Relaxed structures from a DFT study of the fcc Cu(111) / hcp Ru(0001) junction

They can include metastable forms and reference structures, such as a clean host or a free molecule. Learned potentials proposed many of the starting structures, and made any amorphous part.

The stack (Cu65Ru60), relaxed in r2SCAN under constraints:
125
Lattice="9.2419 0 0 -4.621 8.0038 0 0 0 33" pbc="T T F"
Cu 5.332 0.205 6.5
Cu 2.844 0.821 6.5
Cu 0.355 1.437 6.5
Cu 7.109 2.052 6.5
Cu 4.621 2.668 6.5
Cu 2.133 3.284 6.5
Cu -0.355 3.899 6.5
Cu 6.398 4.515 6.5
Cu 3.91 5.131 6.5
Cu 1.422 5.746 6.5
Cu -1.066 6.362 6.5
Cu -3.555 6.978 6.5
Cu 3.199 7.593 6.5
Cu 1.422 0.41 8.544
Cu 8.176 1.026 8.544
Cu 5.687 1.642 8.544
Cu 3.199 2.257 8.544
Cu 0.711 2.873 8.544
Cu -1.777 3.489 8.544
Cu 4.976 4.104 8.544
Cu 2.488 4.72 8.544
Cu 0 5.336 8.544
Cu -2.488 5.952 8.544
Cu 4.266 6.567 8.544
Cu 1.777 7.183 8.544
Cu -0.711 7.799 8.544
Cu 9.229 0.013 10.575
Cu 6.736 0.617 10.576
Cu 4.258 1.213 10.582
Cu 1.791 1.845 10.582
Cu -0.703 2.469 10.568
Cu 6.038 3.076 10.567
Cu 3.56 3.694 10.585
Cu 1.083 4.303 10.59
Cu -1.43 4.918 10.574
Cu 5.321 5.546 10.584
Cu 2.836 6.163 10.589
Cu 0.342 6.749 10.591
Cu -2.141 7.387 10.587
Cu 5.316 0.151 12.621
Cu 0.387 1.474 12.607
Cu 7.136 2.067 12.585
Cu 4.633 2.628 12.604
Cu -0.332 3.924 12.601
Cu 6.372 4.518 12.605
Cu 3.888 5.142 12.633
Cu -1.129 6.335 12.641
Cu -3.6 7.009 12.621
Cu 3.182 7.629 12.627
Cu 2.835 0.802 12.65
Cu 2.177 3.268 12.662
Cu 1.432 5.732 12.657
Cu 8.305 1.122 14.644
Cu -1.765 3.546 14.6
Cu 4.924 4.059 14.626
Cu 1.394 0.437 14.728
Ru 5.769 1.582 14.728
Cu 0.713 2.967 14.672
Cu -0.036 5.389 14.676
Cu 4.149 6.57 14.678
Cu 1.832 7.161 14.718
Cu -0.701 7.71 14.691
Ru 3.292 2.15 14.841
Cu 2.47 4.656 14.765
Ru -2.671 5.958 14.812
Ru 7.485 0.516 16.931
Ru 2.865 0.579 16.948
Ru 0.563 1.863 16.941
Cu -1.782 3.196 16.94
Cu 5.231 4.575 16.937
Ru -1.609 5.9 16.921
Ru -4.043 7.21 16.935
Ru 5.147 1.895 17.01
Cu 2.9 3.308 16.979
Ru 0.583 4.5 16.953
Ru 2.843 5.94 16.95
Ru 0.582 7.217 16.972
Ru 1.335 0.541 19.034
Ru 1.338 5.865 19.043
Ru 5.96 0.544 19.061
Ru -0.981 1.878 19.062
Ru 3.62 1.892 19.115
Ru 1.331 3.193 19.093
Ru 5.946 3.219 19.103
Ru -0.98 4.533 19.079
Ru 3.652 4.558 19.109
Ru -3.264 5.865 19.063
Ru -0.971 7.22 19.064
Ru 3.661 7.203 19.055
Ru 2.874 0.538 21.223
Ru 7.499 0.537 21.2
Ru 0.562 1.869 21.22
Ru 5.188 1.876 21.228
Ru -1.747 3.206 21.208
Ru 2.87 3.215 21.21
Ru 0.563 4.543 21.211
Ru 5.191 4.547 21.218
Ru -1.743 5.878 21.215
Ru 2.876 5.882 21.218
Ru -4.047 7.213 21.199
Ru 0.571 7.206 21.2
Ru 1.334 0.541 23.355
Ru 5.955 0.541 23.355
Ru -0.977 1.875 23.355
Ru 3.644 1.875 23.355
Ru 1.334 3.209 23.355
Ru 5.955 3.209 23.355
Ru -0.977 4.543 23.355
Ru 3.644 4.543 23.355
Ru -3.287 5.877 23.355
Ru 1.334 5.877 23.355
Ru -0.977 7.211 23.355
Ru 3.644 7.211 23.355
Ru 2.874 0.541 25.502
Ru 7.495 0.541 25.502
Ru 0.563 1.875 25.502
Ru 5.184 1.875 25.502
Ru -1.747 3.209 25.502
Ru 2.874 3.209 25.502
Ru 0.563 4.543 25.502
Ru 5.184 4.543 25.502
Ru -1.747 5.877 25.502
Ru 2.874 5.877 25.502
Ru -4.057 7.211 25.502
Ru 0.563 7.211 25.502

The stack (Cu65Ru60), relaxed in r2SCAN under constraints:
125
Lattice="9.2419 0 0 -4.621 8.0038 0 0 0 33" pbc="T T F"
Cu 5.332 0.205 6.5
Cu 2.844 0.821 6.5
Cu 0.355 1.437 6.5
Cu 7.109 2.052 6.5
Cu 4.621 2.668 6.5
Cu 2.133 3.284 6.5
Cu -0.355 3.899 6.5
Cu 6.398 4.515 6.5
Cu 3.91 5.131 6.5
Cu 1.422 5.746 6.5
Cu -1.066 6.362 6.5
Cu -3.555 6.978 6.5
Cu 3.199 7.593 6.5
Cu 1.422 0.41 8.544
Cu 8.176 1.026 8.544
Cu 5.687 1.642 8.544
Cu 3.199 2.257 8.544
Cu 0.711 2.873 8.544
Cu -1.777 3.489 8.544
Cu 4.976 4.104 8.544
Cu 2.488 4.72 8.544
Cu 0 5.336 8.544
Cu -2.488 5.952 8.544
Cu 4.266 6.567 8.544
Cu 1.777 7.183 8.544
Cu -0.711 7.799 8.544
Cu 0 0.001 10.575
Cu 6.743 0.617 10.569
Cu 4.27 1.237 10.588
Cu 1.782 1.836 10.587
Cu -0.716 2.458 10.585
Cu 6.04 3.088 10.579
Cu 3.541 3.699 10.58
Cu 1.048 4.288 10.59
Cu -1.424 4.914 10.587
Cu 5.331 5.542 10.578
Cu 2.824 6.154 10.571
Cu 0.349 6.756 10.577
Cu -2.118 7.38 10.581
Cu 5.319 0.159 12.608
Cu 2.861 0.802 12.634
Cu 0.348 1.448 12.625
Cu 7.074 2.053 12.62
Cu 4.615 2.723 12.618
Cu 2.122 3.267 12.645
Cu 6.39 4.54 12.644
Cu 3.906 5.171 12.598
Cu 1.402 5.698 12.616
Cu -1.061 6.319 12.647
Cu -3.528 7.007 12.607
Cu 3.188 7.604 12.586
Cu -0.403 3.877 12.676
Cu 8.144 1.027 14.642
Cu 4.311 6.707 14.607
Cu 1.789 7.11 14.622
Cu 1.389 0.489 14.695
Ru 5.589 1.591 14.746
Cu 0.667 2.898 14.716
Cu 4.924 4.249 14.709
Cu 2.574 4.754 14.655
Cu -2.523 5.995 14.718
Cu -0.751 7.639 14.715
Ru 3.235 2.227 14.776
Cu 0.065 5.268 14.761
Ru -1.919 3.463 14.871
Cu 8.687 0.777 16.94
Ru 4.032 0.875 16.942
Cu -0.61 6.196 16.91
Ru 1.764 2.142 16.954
Ru 6.367 2.14 16.984
Ru -0.53 3.5 16.957
Ru 3.976 3.465 16.996
Ru 1.684 4.818 16.988
Ru 6.323 4.793 16.957
Ru 4.01 6.094 16.976
Ru -2.906 7.441 16.968
Cu 1.704 7.511 16.952
Ru 2.477 0.796 19.052
Ru 7.114 0.811 19.114
Ru 0.158 2.143 19.109
Ru 4.8 2.147 19.076
Ru 2.472 3.479 19.072
Ru 7.131 3.497 19.084
Ru 0.165 4.837 19.103
Ru 4.802 4.818 19.078
Ru -2.132 6.148 19.093
Ru 2.473 6.162 19.075
Ru 0.176 7.475 19.129
Ru 4.783 7.482 19.07
Ru 4.02 0.816 21.221
Ru 8.648 0.807 21.232
Ru 1.716 2.142 21.216
Ru 6.342 2.15 21.231
Ru -0.593 3.483 21.237
Ru 4.025 3.482 21.218
Ru 1.715 4.817 21.233
Ru 6.335 4.814 21.235
Ru 4.021 6.147 21.227
Ru -0.601 6.151 21.233
Ru -2.912 7.481 21.228
Ru 1.715 7.483 21.232
Ru 2.482 0.814 23.371
Ru 7.102 0.814 23.371
Ru 0.171 2.148 23.371
Ru 4.792 2.148 23.371
Ru 2.482 3.482 23.371
Ru 7.102 3.482 23.371
Ru 0.171 4.816 23.371
Ru 4.792 4.816 23.371
Ru -2.139 6.15 23.371
Ru 2.482 6.15 23.371
Ru 0.171 7.484 23.371
Ru 4.792 7.484 23.371
Ru 4.022 0.814 25.518
Ru 8.643 0.814 25.518
Ru 1.711 2.148 25.518
Ru 6.332 2.148 25.518
Ru -0.599 3.482 25.518
Ru 4.022 3.482 25.518
Ru 1.711 4.816 25.518
Ru 6.332 4.816 25.518
Ru -0.599 6.15 25.518
Ru 4.022 6.15 25.518
Ru -2.91 7.484 25.518
Ru 1.711 7.484 25.518

The stack (Cu65Ru60), relaxed in r2SCAN under constraints:
125
Lattice="9.2419 0 0 -4.621 8.0038 0 0 0 33" pbc="T T F"
Cu 5.332 0.205 6.5
Cu 2.844 0.821 6.5
Cu 0.355 1.437 6.5
Cu 7.109 2.052 6.5
Cu 4.621 2.668 6.5
Cu 2.133 3.284 6.5
Cu -0.355 3.899 6.5
Cu 6.398 4.515 6.5
Cu 3.91 5.131 6.5
Cu 1.422 5.746 6.5
Cu -1.066 6.362 6.5
Cu -3.555 6.978 6.5
Cu 3.199 7.593 6.5
Cu 1.422 0.41 8.544
Cu 8.176 1.026 8.544
Cu 5.687 1.642 8.544
Cu 3.199 2.257 8.544
Cu 0.711 2.873 8.544
Cu -1.777 3.489 8.544
Cu 4.976 4.104 8.544
Cu 2.488 4.72 8.544
Cu 0 5.336 8.544
Cu -2.488 5.952 8.544
Cu 4.266 6.567 8.544
Cu 1.777 7.183 8.544
Cu -0.711 7.799 8.544
Cu 6.747 0.607 10.578
Cu 4.252 1.238 10.579
Cu 1.771 1.835 10.582
Cu -0.714 2.444 10.585
Cu 6.054 3.075 10.574
Cu 3.554 3.699 10.57
Cu 1.056 4.297 10.563
Cu -1.422 4.922 10.585
Cu 5.348 5.536 10.585
Cu 2.844 6.154 10.572
Cu 0.336 6.782 10.57
Cu -2.137 7.393 10.608
Cu 4.616 7.989 10.59
Cu 5.305 0.227 12.608
Cu 0.34 1.405 12.632
Cu 7.094 2.025 12.643
Cu 4.64 2.707 12.594
Cu 2.135 3.28 12.602
Cu -0.361 3.866 12.608
Cu 6.418 4.499 12.645
Cu 3.939 5.154 12.601
Cu 1.391 5.751 12.553
Cu 3.179 7.582 12.634
Cu 2.842 0.852 12.668
Cu -1.074 6.347 12.656
Cu -3.555 6.974 12.671
Cu 2.485 4.831 14.53
Cu 0.754 2.821 14.631
Cu 1.653 7.172 14.609
Cu 1.452 0.436 14.727
Cu 8.163 1.009 14.715
Cu -1.725 3.404 14.712
Cu 4.981 4.241 14.73
Cu 0.027 5.204 14.662
Cu 4.202 6.671 14.736
Cu -0.741 7.754 14.686
Ru 5.596 1.668 14.822
Ru 3.282 2.408 14.806
Ru -2.471 5.924 14.83
Ru 2.38 1.807 16.935
Ru 7.052 1.913 16.926
Cu 4.728 3.196 16.939
Ru -2.186 4.566 16.943
Cu 4.763 5.8 16.907
Cu 0.132 5.907 16.927
Ru -2.207 7.224 16.929
Ru 4.772 0.471 16.989
Ru 0.111 0.556 16.981
Ru 0.073 3.235 17.002
Ru 2.402 4.515 16.973
Ru 2.476 7.172 16.955
Ru 7.813 0.528 19.04
Ru 3.212 0.534 19.07
Ru 0.872 1.871 19.07
Ru 5.505 1.869 19.085
Ru -1.431 3.213 19.106
Ru 3.207 3.197 19.07
Ru 0.883 4.539 19.083
Ru 5.513 4.527 19.101
Ru 3.201 5.847 19.063
Ru -1.427 5.868 19.091
Ru -3.741 7.198 19.076
Ru 0.895 7.19 19.088
Ru 0.112 0.531 21.214
Ru 4.738 0.53 21.233
Ru 2.424 1.868 21.205
Ru 7.05 1.862 21.208
Ru 0.112 3.199 21.227
Ru 4.731 3.194 21.213
Ru -2.197 4.535 21.233
Ru 2.427 4.533 21.231
Ru 0.116 5.87 21.195
Ru 4.733 5.868 21.203
Ru -2.195 7.206 21.209
Ru 2.43 7.198 21.227
Ru 3.193 0.529 23.36
Ru 7.814 0.529 23.36
Ru 0.882 1.863 23.36
Ru 5.503 1.863 23.36
Ru -1.428 3.197 23.36
Ru 3.193 3.197 23.36
Ru 0.882 4.531 23.36
Ru 5.503 4.531 23.36
Ru -1.428 5.865 23.36
Ru 3.193 5.865 23.36
Ru -3.739 7.199 23.36
Ru 0.882 7.199 23.36
Ru 0.112 0.529 25.506
Ru 4.733 0.529 25.506
Ru 2.423 1.863 25.506
Ru 7.044 1.863 25.506
Ru 0.112 3.197 25.506
Ru 4.733 3.197 25.506
Ru -2.198 4.531 25.506
Ru 2.423 4.531 25.506
Ru 0.112 5.865 25.506
Ru 4.733 5.865 25.506
Ru -2.198 7.199 25.506
Ru 2.423 7.199 25.506

One of the parted halves (Ru60), relaxed in r2SCAN with the first 24 atoms held:
60
Lattice="9.2419 0 0 -4.621 8.0038 0 0 0 33" pbc="T T F"
Ru 2.482 0.814 23.371
Ru 7.102 0.814 23.371
Ru 0.171 2.148 23.371
Ru 4.792 2.148 23.371
Ru 2.482 3.482 23.371
Ru 7.102 3.482 23.371
Ru 0.171 4.816 23.371
Ru 4.792 4.816 23.371
Ru -2.139 6.15 23.371
Ru 2.482 6.15 23.371
Ru 0.171 7.484 23.371
Ru 4.792 7.484 23.371
Ru 4.022 0.814 25.518
Ru 8.643 0.814 25.518
Ru 1.711 2.148 25.518
Ru 6.332 2.148 25.518
Ru -0.599 3.482 25.518
Ru 4.022 3.482 25.518
Ru 1.711 4.816 25.518
Ru 6.332 4.816 25.518
Ru -0.599 6.15 25.518
Ru 4.022 6.15 25.518
Ru -2.91 7.484 25.518
Ru 1.711 7.484 25.518
Ru 4.025 0.815 16.993
Ru 8.646 0.814 16.992
Ru 1.714 2.148 16.992
Ru 6.334 2.149 16.992
Ru -0.596 3.483 16.993
Ru 4.025 3.482 16.993
Ru 1.714 4.817 16.993
Ru 6.335 4.816 16.993
Ru -0.596 6.15 16.993
Ru 4.025 6.15 16.993
Ru -2.907 7.485 16.993
Ru 1.714 7.484 16.992
Ru 2.483 0.815 19.065
Ru 7.104 0.814 19.065
Ru 0.172 2.148 19.065
Ru 4.793 2.149 19.064
Ru 2.483 3.482 19.065
Ru 7.103 3.482 19.065
Ru 0.172 4.816 19.064
Ru 4.793 4.816 19.065
Ru -2.138 6.15 19.065
Ru 2.482 6.151 19.065
Ru 0.172 7.484 19.065
Ru 4.793 7.484 19.064
Ru 4.028 0.815 21.226
Ru 8.649 0.814 21.226
Ru 1.717 2.148 21.226
Ru 6.338 2.148 21.226
Ru -0.593 3.482 21.226
Ru 4.028 3.482 21.226
Ru 1.717 4.816 21.226
Ru 6.338 4.816 21.226
Ru -0.593 6.15 21.226
Ru 4.028 6.15 21.226
Ru -2.904 7.484 21.226
Ru 1.717 7.484 21.226
